Relaxed surfaces of Mo2WB2 (Cmmm)

Miller indices refer to the conventional cell with roughly a = 3.1 Å, b = 11.7 Å, c = 3.2 Å. A slab's termination, or an adsorbate's site, needn't be the most stable one. Unless it was free, the lattice is the bulk crystal's, which may come from another functional.

A (111) slab (12 B, 12 Mo and 6 W atoms), relaxed in r2SCAN:
30
Lattice="4.4178 0 0 1.0864 5.9551 0 0 0 26.4888" pbc="T T F"
B 1.068 4.1 7.41
B 4.433 2.739 7.737
Mo 3.298 4.752 7.682
W 4.409 0.409 7.875
Mo 2.211 2.124 8.157
B 3.299 3.576 9.559
Mo 1.074 4.339 9.732
W 3.298 5.951 9.959
Mo 4.423 1.65 10.277
B 2.206 2.381 10.394
B 1.126 3.159 11.715
Mo 3.322 3.888 11.852
W 1.13 5.541 12.155
Mo 2.248 1.234 12.47
B 4.455 1.963 12.593
B 3.366 2.763 13.896
Mo 1.156 3.492 14.018
W 3.361 5.141 14.334
Mo 4.499 0.839 14.636
B 2.277 1.568 14.774
B 1.198 2.345 16.095
Mo 3.398 3.077 16.212
W 1.193 4.731 16.53
Mo 2.33 0.388 16.757
B 4.522 1.151 16.93
Mo 1.193 2.603 18.332
W 3.413 4.317 18.614
B 3.389 1.987 18.752
Mo 1.193 5.93 18.806
B 2.335 0.627 19.079

A (101) slab (20 B, 20 Mo and 10 W atoms), relaxed in r2SCAN:
50
Lattice="4.4178 0 0 0 11.7036 0 0 0 24.6788" pbc="T T F"
W 4.407 0 7.444
B 4.401 2.332 7.4
B 4.401 9.372 7.4
Mo 2.211 1.64 7.546
Mo 2.211 10.063 7.546
B 3.35 3.592 8.001
B 3.35 8.112 8.001
Mo 1.125 4.123 8.498
W 3.324 5.852 8.545
Mo 1.125 7.58 8.498
W 2.199 0 9.556
Mo 4.406 1.638 9.641
B 2.207 2.414 9.604
B 2.207 9.289 9.604
Mo 4.406 10.065 9.641
B 1.119 3.427 10.649
W 1.121 5.852 10.629
B 1.119 8.277 10.649
Mo 3.335 4.16 10.651
Mo 3.335 7.543 10.651
W 0.038 0 11.84
Mo 2.24 1.668 11.816
B 0.04 2.416 11.812
B 0.04 9.287 11.812
Mo 2.24 10.036 11.816
W 3.366 5.852 12.839
B 3.363 3.436 12.867
Mo 1.164 4.184 12.863
Mo 1.164 7.52 12.863
B 3.363 8.268 12.867
W 2.283 0 14.049
Mo 0.069 1.691 14.028
B 2.284 2.425 14.029
B 2.284 9.279 14.029
Mo 0.069 10.012 14.028
Mo 3.415 4.213 15.037
Mo 3.415 7.49 15.037
B 1.197 3.438 15.075
W 1.204 5.852 15.123
B 1.197 8.266 15.075
W 0.079 0 16.134
Mo 2.279 1.729 16.181
Mo 2.279 9.975 16.181
B 0.053 2.26 16.678
B 0.053 9.444 16.678
Mo 1.192 4.211 17.133
Mo 1.192 7.492 17.133
W 3.415 5.852 17.235
B 3.421 3.52 17.279
B 3.421 8.184 17.279

A (041) slab (12 B, 12 Mo and 6 W atoms), relaxed in r2SCAN:
30
Lattice="3.0982 0 0 -1.5491 8.5975 0 0 0 26.2001" pbc="T T F"
B 0 1.13 7.45
B 1.55 0.468 7.698
W 0.001 5.117 7.818
Mo 1.55 7.419 7.766
Mo 1.549 2.779 7.975
B 0 3.447 9.511
Mo 0.001 1.12 9.787
W 0 7.426 9.857
Mo 1.549 5.137 10.006
B 1.55 2.757 10.243
B 0 5.789 11.659
Mo 0.001 3.445 11.859
W 1.549 1.148 12.023
Mo 1.549 7.452 12.199
B 1.549 5.106 12.395
B 0 8.106 13.805
Mo 0 5.76 14.002
W 1.549 3.467 14.177
Mo -0.001 1.169 14.341
B 1.549 7.423 14.541
B 1.549 1.857 15.957
Mo 0 8.075 16.194
W 1.549 5.786 16.343
Mo -0.001 3.494 16.413
B 0 1.168 16.689
Mo 1.549 1.835 18.225
Mo -0.001 5.793 18.434
W 1.548 8.095 18.382
B 1.549 4.147 18.502
B 0 3.485 18.75

A (010) slab (6 B, 6 Mo and 3 W atoms), relaxed in r2SCAN:
15
Lattice="3.0982 0 0 0 3.1493 0 0 0 31.2823" pbc="T T F"
B 0 1.575 7.57
Mo 1.549 0 8.078
W 0 1.575 9.798
Mo 1.549 0 11.471
B 0 1.575 12.202
B 1.549 1.575 13.217
Mo 0 0 13.965
W 1.549 1.575 15.641
Mo 0 0 17.317
B 1.549 1.575 18.065
B 0 1.575 19.081
Mo 1.549 0 19.811
W 0 1.575 21.484
Mo 1.549 0 23.204
B 0 1.575 23.712

A (061) slab (14 B, 14 Mo and 7 W atoms), relaxed in r2SCAN:
35
Lattice="3.0982 0 0 -1.5491 11.1134 0 0 0 25.8862" pbc="T T F"
Mo 0 0.921 7.552
B 1.549 2.471 7.749
W 0 9.906 8.081
B 0 5.868 8.429
Mo 1.549 7.577 8.662
B 1.549 5.298 8.91
Mo 0 3.637 8.953
W 1.549 1.297 9.674
B 0 8.475 10.053
Mo 1.549 10.214 10.244
Mo 0 6.23 10.723
B 1.549 7.939 10.902
W 1.549 4.006 11.202
B 1.549 0.047 11.714
Mo 0 1.802 11.891
Mo 0 8.915 12.369
B 1.549 10.631 12.577
W 1.549 6.693 12.943
B 1.549 2.756 13.309
Mo 0 4.472 13.517
Mo 1.549 0.471 13.995
B 0 2.226 14.173
W 1.549 9.381 14.684
B 1.549 5.448 14.984
Mo 0 7.156 15.163
Mo 1.549 3.173 15.643
B 0 4.912 15.834
W 0 0.976 16.212
Mo 0 9.75 16.933
B 1.549 8.089 16.976
Mo 1.549 5.81 17.224
B 0 7.519 17.457
W 0 3.481 17.805
B 1.549 10.916 18.138
Mo 1.549 1.352 18.334
